Relaxed surfaces of V3C2Ge2 (R-3m)

Miller indices refer to the conventional cell with roughly a = 3.0 Å, c = 32.3 Å. A slab's termination, or an adsorbate's site, needn't be the most stable one. Unless it was free, the lattice is the bulk crystal's, which may come from another functional.

A (0001) slab (2 C, 2 Ge and 3 V atoms), relaxed in r2SCAN:
7
Lattice="2.9798 0 0 -1.4899 2.5806 0 0 0 23.0215" pbc="T T F"
Ge 0 0 7.069
V 0 1.72 9.269
C 1.49 0.86 10.281
V 0 0 11.511
C 0 1.72 12.741
V 1.49 0.86 13.752
Ge 0 0 15.952
